Relaxed surfaces of GeAlO2 (R-3m)

Miller indices refer to the conventional cell with roughly a = 2.9 Å, c = 18.5 Å. A slab's termination, or an adsorbate's site, needn't be the most stable one. Unless it was free, the lattice is the bulk crystal's, which may come from another functional.

A (0001) slab (6 Al, 6 Ge and 12 O atoms), relaxed in r2SCAN:
24
Lattice="2.8397 0 0 0 4.9185 0 0 0 32.5413" pbc="T T F"
Ge 2.29 1.189 7.328
O 2.798 0.068 8.825
O 1.602 2.374 8.807
Al 0.041 3.278 9.836
Al 1.476 0.817 10.006
O 1.436 4.065 10.729
O 0.08 1.653 10.846
Ge 0.117 1.652 13.146
Ge 1.336 4.1 13.221
O 0.015 1.639 15.304
O 1.406 4.111 15.271
Al 0.001 0.007 16.26
Al 1.421 2.466 16.26
O 1.435 0.821 17.249
O 2.826 3.293 17.217
Ge 1.505 0.832 19.299
Ge 2.724 3.28 19.375
O 2.762 3.279 21.675
O 1.405 0.867 21.792
Al 1.365 4.114 22.514
Al 2.801 1.653 22.684
O 1.239 2.558 23.713
O 0.044 4.864 23.695
Ge 0.552 3.742 25.193

A (0001) slab (3 Al, 3 Ge and 6 O atoms), relaxed in r2SCAN with the first 4 atoms held:
12
Lattice="2.8397 0 0 -1.4198 2.4592 0 0 0 30.4101" pbc="T T F"
Ge 0 1.639 13.167
O 0 1.639 15.298
Al 0 0 16.271
O 1.42 0.82 17.243
Ge 0 0 6.869
O 0 0 8.782
Al 1.42 0.82 9.874
O 0 1.639 10.731
Ge 1.42 0.82 19.47
O 1.42 0.82 21.289
Al 0 1.639 22.537
O 0 0 23.237

A (0 1 -1 11) slab (16 Al, 16 Ge and 32 O atoms), relaxed in r2SCAN:
64
Lattice="2.8397 0 0 0 21.8942 0 0 0 25.0753" pbc="T T F"
Ge 0 0.241 7.016
O 0 14.32 7.339
O 1.42 3.375 7.402
Al 0 4.485 7.839
Al 1.42 15.4 7.791
O 1.42 5.712 8.046
O 0 16.649 7.995
Ge 0 9.006 8.464
Ge 1.42 20.008 8.454
O 0 1.218 8.616
O 1.42 12.133 8.733
Al 0 13.273 8.851
Al 1.42 2.494 9.05
O 0 3.656 9.514
O 1.42 14.576 9.468
Ge 0 17.764 9.538
Ge 1.42 6.865 9.582
O 0 10.058 10.037
O 1.42 21.051 10.002
Al 1.42 11.362 10.384
Al 0 0.439 10.471
O 1.42 1.595 10.681
O 0 12.522 10.821
Ge 1.42 15.712 11.05
Ge 0 4.939 11.193
O 1.42 8.089 11.506
O 0 19.058 11.493
Al 0 9.281 11.84
Al 1.42 20.249 11.872
O 1.42 10.528 12.101
O 0 21.492 12.096
Ge 0 13.642 12.405
Ge 1.42 2.993 12.67
O 0 6.108 12.974
O 1.42 17.038 12.98
Al 1.42 7.355 13.235
Al 0 18.281 13.204
O 0 8.547 13.569
O 1.42 19.472 13.583
Ge 1.42 11.696 13.882
Ge 0 0.924 14.025
O 1.42 4.114 14.254
O 0 15.041 14.394
Al 1.42 16.196 14.604
Al 0 5.273 14.691
O 1.42 6.577 15.039
O 0 17.479 15.073
Ge 0 9.771 15.493
Ge 1.42 20.765 15.537
O 0 2.06 15.607
O 1.42 12.979 15.562
Al 0 14.141 16.026
Al 1.42 3.363 16.225
O 0 4.502 16.342
O 1.42 15.418 16.459
Ge 1.42 7.63 16.611
Ge 0 18.522 16.622
O 0 10.924 17.029
O 1.42 21.881 17.08
Al 1.42 12.15 17.236
Al 0 1.235 17.284
O 1.42 2.316 17.736
O 0 13.261 17.674
Ge 1.42 16.394 18.059

A (01-18) slab (7 Al, 7 Ge and 14 O atoms), relaxed in r2SCAN:
28
Lattice="2.8397 0 0 0 9.0297 0 0 0 24.3485" pbc="T T F"
O 0 1.555 6.992
Ge 1.42 7.345 7.214
Al 1.42 2.715 7.251
O 0 3.973 7.26
Ge 0 5.336 8.593
O 1.42 8.641 8.593
Al 0 0.962 8.771
O 1.42 2.164 9.023
O 0 6.934 10.382
Ge 1.42 3.747 10.516
Al 1.42 8.15 10.495
O 0 0.394 10.581
O 1.42 5.13 11.993
Ge 0 1.885 12.174
Al 0 6.4 12.174
O 1.42 7.67 12.355
Ge 1.42 0.023 13.833
O 0 3.377 13.768
Al 1.42 4.651 13.853
O 0 5.867 13.967
O 1.42 1.606 15.326
Al 0 2.809 15.577
O 1.42 4.159 15.756
Ge 0 7.465 15.756
Al 1.42 1.056 17.097
Ge 1.42 5.456 17.134
O 0 8.827 17.088
O 0 2.216 17.357

A (01-12) slab (7 Al, 7 Ge and 14 O atoms), relaxed in r2SCAN:
28
Lattice="2.8397 0 0 0 6.42 0 0 0 29.2747" pbc="T T F"
O 0 3.059 7
Ge 0 4.94 7.319
Al 1.42 2.049 7.66
O 0 0.891 8.046
O 1.42 2.51 9.437
Ge 1.42 4.61 9.846
Al 0 1.331 9.899
O 1.42 0.17 10.419
O 0 1.834 11.721
Ge 0 3.961 12.207
Al 1.42 0.712 12.266
O 0 5.964 12.794
O 1.42 1.211 14.094
Al 0 0.07 14.637
Ge 1.42 3.28 14.637
O 1.42 5.349 15.181
O 0 0.595 16.481
Al 1.42 5.847 17.008
Ge 0 2.599 17.067
O 0 4.726 17.553
O 1.42 6.39 18.855
Ge 1.42 1.949 19.428
Al 0 5.228 19.375
O 1.42 4.05 19.838
O 0 5.669 21.228
Al 1.42 4.511 21.614
Ge 0 1.619 21.956
O 0 3.5 22.275

A (0001) slab (12 Al, 12 Ge and 24 O atoms), relaxed in r2SCAN:
48
Lattice="2.8397 0 0 0 9.837 0 0 0 32.5413" pbc="T T F"
Ge 0 0.05 7.194
Ge 1.42 7.435 7.176
O 0 0.013 9.086
O 1.42 7.423 9.069
O 1.42 2.424 9.174
O 0 4.954 9.158
Al 0 3.299 9.901
Al 1.42 5.697 10.032
Al 1.42 0.881 10.115
Al 0 8.216 10.141
O 0 6.607 11.045
O 1.42 9.045 11.014
O 0 1.592 11.128
O 1.42 4.092 11.105
Ge 1.42 4.09 13.021
Ge 0 1.643 13.093
Ge 0 6.557 13.185
Ge 1.42 9.031 13.265
O 0 1.63 15.345
O 1.42 4.087 15.327
O 0 6.57 15.253
O 1.42 9.036 15.269
Al 0 0 16.271
Al 1.42 2.475 16.259
Al 0 4.918 16.271
Al 1.42 7.362 16.282
O 1.42 5.75 17.214
O 0 8.207 17.197
O 1.42 0.801 17.272
O 0 3.267 17.288
Ge 1.42 0.806 19.276
Ge 0 3.28 19.356
Ge 0 8.194 19.448
Ge 1.42 5.747 19.52
O 1.42 5.745 21.436
O 0 8.245 21.413
O 1.42 0.792 21.527
O 0 3.23 21.496
Al 0 1.621 22.401
Al 1.42 8.956 22.426
Al 1.42 4.14 22.51
Al 0 6.538 22.641
O 0 4.883 23.383
O 1.42 7.413 23.367
O 1.42 2.414 23.473
O 0 9.824 23.456
Ge 0 9.787 25.348
Ge 1.42 2.402 25.366
